Relaxed crystal structures

SrPrIO6 (P-31c), relaxed in r2SCAN0:
{"group": "P-31c", "cell": {"a": 5.809, "c": 9.558}, "sites": [["Sr", "2b", 0, 0, 0], ["Pr", "2c", "1/3", "2/3", 0.25], ["I", "2d", "2/3", "1/3", 0.25], ["O", "12i", 0.0675, 0.4034, 0.6401]]}

CsPr2LuI2O12 (P-3), relaxed in r2SCAN0:
{"group": "P-3", "cell": {"a": 5.797, "c": 10.073}, "sites": [["Lu", "1a", 0, 0, 0], ["Cs", "1b", 0, 0, 0.5], ["Pr", "2d", "1/3", "2/3", 0.1414], ["I", "2d", "2/3", "1/3", 0.2148], ["O", "6g", 0.3856, 0.1132, 0.0922], ["O", "6g", 0.5838, 0.0275, 0.2997]]}

PrLuTeO6 (I4), relaxed in r2SCAN0:
{"group": "I4", "cell": {"a": 11.036, "c": 10.142}, "sites": [["Te", "8c", 0.3454, 0.1657, 0], ["Pr", "8c", 0.3366, 0.1246, 0.3342], ["Lu", "8c", 0.3456, 0.1653, 0.6682], ["O", "8c", 0.1802, 0.2101, -0.0143], ["O", "8c", 0.1281, 0.2225, 0.3557], ["O", "8c", 0.1621, 0.2313, 0.6525], ["O", "8c", 0.5148, 0.1585, 0.0334], ["O", "8c", 0.5521, 0.1381, 0.3545], ["O", "8c", 0.5359, 0.1829, 0.6202]]}

CsPr2LuI2O12 (R-3), relaxed in r2SCAN0:
{"group": "R-3", "cell": {"a": 5.793, "c": 33.077}, "sites": [["Lu", "3a", 0, 0, 0], ["Cs", "3b", 0, 0, 0.5], ["Pr", "6c", 0, 0, 0.375], ["I", "6c", 0, 0, 0.2676], ["O", "18f", 0.3862, 0.1149, 0.028], ["O", "18f", 0.5795, 0.0254, 0.0913]]}

CsPr2LuRe2O12 (R-3), relaxed in r2SCAN0:
{"group": "R-3", "cell": {"a": 5.746, "c": 35.196}, "sites": [["Lu", "3a", 0, 0, 0], ["Cs", "3b", 0, 0, 0.5], ["Pr", "6c", 0, 0, 0.2999], ["Re", "6c", 0, 0, 0.3988], ["O", "18f", 0.6174, 0.8938, 0.0272], ["O", "18f", 0.4129, 0.9686, 0.0876]]}

RbPr2LuRe2O12 (C2/c), relaxed in r2SCAN:
{"group": "C2/c", "cell": {"a": 5.777, "b": 39.739, "c": 8.344, "beta": 136.14}, "sites": [["Lu", "4e", 0, -0.0001, 0.25], ["Pr", "4e", 0, 0.5587, 0.25], ["Pr", "4e", 0, 0.4407, 0.25], ["Re", "4e", 0, 0.1309, 0.25], ["Re", "4e", 0, 0.7068, 0.25], ["Rb", "4e", 0, 0.2891, 0.25], ["O", "8f", -0.0037, 0.0333, -0.0453], ["O", "8f", 0.5792, 0.0354, 0.0382], ["O", "8f", 0.047, 0.1043, 0.107], ["O", "8f", 0.6463, 0.1542, 0.0442], ["O", "8f", 0.1535, 0.1818, 0.0435], ["O", "8f", 0.5768, 0.2318, 0.1221]]}
